Relaxed structures: P63/mmc BN(0001) on Fm-3m PbSe(111)

6 cells of BN(0001) on 2 of PbSe(111), with [1-100] along [1-10]; the film is strained by +0.3% and +0.3% in the plane and +0.5% along its normal. The learned potential PET-MAD placed the film on the substrate, for up to three pairs of terminations. DFT then relaxed up to 6 Å on each side of the interface, with the rest of the substrate held and the rest of the film rigid, and the same atoms of each slab alone.

The interface (36 B, 36 N, 14 Pb and 14 Se atoms), relaxed in r2SCAN+rVV10:
100
Lattice="-2.1726 3.763 0 -6.5178 -3.763 0 0 0 57.6" pbc="T T F"
Pb -4.45 2.447 6.751
Se -2.262 1.203 8.127
Se -4.281 -2.464 8.245
Pb -4.404 -0.027 9.925
Pb -2.183 3.751 10.063
Se -6.569 -1.284 11.751
Se -2.119 -1.221 11.819
Pb -4.345 -2.509 13.561
Pb -2.173 1.254 13.561
Se -4.345 0 15.335
Se 0 0 15.335
Pb -6.518 -1.254 17.109
Pb -2.173 -1.254 17.109
Se -4.345 -2.509 18.883
Se -2.173 1.254 18.883
Pb -4.345 0 20.657
Pb 0 0 20.657
Se -6.518 -1.254 22.431
Se -2.173 -1.254 22.431
Pb -4.345 -2.509 24.205
Pb -2.173 1.254 24.205
Se -8.664 0.011 26.006
Se -4.378 -0.023 25.957
Pb -6.504 -1.252 27.675
Pb -4.276 2.542 27.825
Se -2.182 1.24 29.502
Se -6.484 1.26 29.61
Pb -4.231 0.053 30.897
N -5.602 -2.482 34.189
N -7.774 -1.228 34.183
B -6.327 -1.23 34.194
N -3.429 -1.229 34.218
B -8.498 0.026 34.178
N -5.602 0.026 34.221
B -4.154 0.026 34.227
N -1.256 0.026 34.186
B -6.328 1.279 34.21
N -3.429 1.28 34.222
B -1.978 1.281 34.19
B -4.151 2.536 34.211
B -5.606 -2.506 37.512
B -7.778 -1.252 37.511
N -6.33 -1.252 37.513
B -3.432 -1.253 37.514
N -8.502 0.002 37.512
B -5.606 0.002 37.514
N -4.157 0.001 37.515
B -1.26 0.001 37.511
N -6.33 1.256 37.514
B -3.432 1.256 37.513
N -1.984 1.256 37.512
N -4.157 2.51 37.513
N -5.606 -2.528 40.75
N -7.779 -1.273 40.75
B -6.33 -1.274 40.75
N -3.433 -1.274 40.75
B -8.503 -0.019 40.75
N -5.606 -0.019 40.75
B -4.158 -0.019 40.75
N -1.261 -0.019 40.75
B -6.33 1.235 40.75
N -3.433 1.235 40.75
B -1.985 1.235 40.75
B -4.158 2.49 40.75
B -5.606 -2.528 44.002
B -7.779 -1.273 44.002
N -6.33 -1.274 44.002
B -3.433 -1.274 44.002
N -8.503 -0.019 44.002
B -5.606 -0.019 44.002
N -4.158 -0.019 44.002
B -1.261 -0.019 44.002
N -6.33 1.235 44.002
B -3.433 1.235 44.002
N -1.985 1.235 44.002
N -4.158 2.49 44.002
N -5.605 -2.542 47.369
N -7.777 -1.287 47.369
B -6.329 -1.288 47.37
N -3.432 -1.287 47.369
B -8.501 -0.033 47.37
N -5.605 -0.033 47.369
B -4.156 -0.033 47.37
N -1.259 -0.033 47.369
B -6.329 1.221 47.37
N -3.432 1.221 47.369
B -1.983 1.221 47.37
B -4.156 2.476 47.37
B -5.597 -2.533 50.715
B -7.769 -1.279 50.715
N -6.321 -1.278 50.716
B -3.424 -1.278 50.715
N -8.493 -0.024 50.716
B -5.597 -0.024 50.715
N -4.148 -0.024 50.716
B -1.251 -0.024 50.715
N -6.321 1.23 50.716
B -3.424 1.23 50.715
N -1.976 1.23 50.716
N -4.148 2.485 50.716

The strained slab of P63/mmc BN(0001) alone (36 B and 36 N atoms), relaxed in r2SCAN+rVV10:
72
Lattice="-2.1726 3.763 0 -6.5178 -3.763 0 0 0 30.24" pbc="T T F"
N -5.591 -2.54 6.782
N -7.764 -1.286 6.782
B -6.315 -1.286 6.781
N -3.418 -1.286 6.782
B -8.488 -0.032 6.781
N -5.591 -0.032 6.782
B -4.142 -0.032 6.781
N -1.246 -0.032 6.782
B -6.315 1.222 6.781
N -3.418 1.223 6.782
B -1.97 1.223 6.781
B -4.142 2.477 6.781
B -5.604 -2.536 10.122
B -7.777 -1.282 10.121
N -6.329 -1.282 10.121
B -3.432 -1.282 10.121
N -8.502 -0.027 10.121
B -5.605 -0.027 10.121
N -4.156 -0.028 10.121
B -1.259 -0.027 10.122
N -6.329 1.227 10.121
B -3.432 1.227 10.121
N -1.983 1.227 10.121
N -4.156 2.482 10.121
N -5.605 -2.531 13.493
N -7.778 -1.277 13.493
B -6.329 -1.277 13.493
N -3.433 -1.277 13.493
B -8.502 -0.022 13.493
N -5.605 -0.022 13.493
B -4.157 -0.022 13.493
N -1.26 -0.022 13.493
B -6.329 1.232 13.493
N -3.433 1.232 13.493
B -1.984 1.232 13.493
B -4.157 2.486 13.493
B -5.605 -2.531 16.745
B -7.778 -1.277 16.745
N -6.329 -1.277 16.745
B -3.433 -1.277 16.745
N -8.502 -0.022 16.745
B -5.605 -0.022 16.745
N -4.157 -0.022 16.745
B -1.26 -0.022 16.745
N -6.329 1.232 16.745
B -3.433 1.232 16.745
N -1.984 1.232 16.745
N -4.157 2.486 16.745
N -5.604 -2.545 20.112
N -7.776 -1.291 20.112
B -6.328 -1.291 20.113
N -3.431 -1.291 20.112
B -8.501 -0.036 20.113
N -5.604 -0.036 20.112
B -4.155 -0.036 20.113
N -1.259 -0.036 20.112
B -6.328 1.218 20.113
N -3.431 1.218 20.112
B -1.983 1.218 20.113
B -4.155 2.472 20.113
B -5.596 -2.536 23.458
B -7.768 -1.282 23.458
N -6.32 -1.282 23.459
B -3.423 -1.282 23.458
N -8.493 -0.027 23.459
B -5.596 -0.027 23.458
N -4.147 -0.027 23.459
B -1.251 -0.027 23.458
N -6.32 1.227 23.459
B -3.423 1.227 23.458
N -1.975 1.227 23.459
N -4.147 2.481 23.459
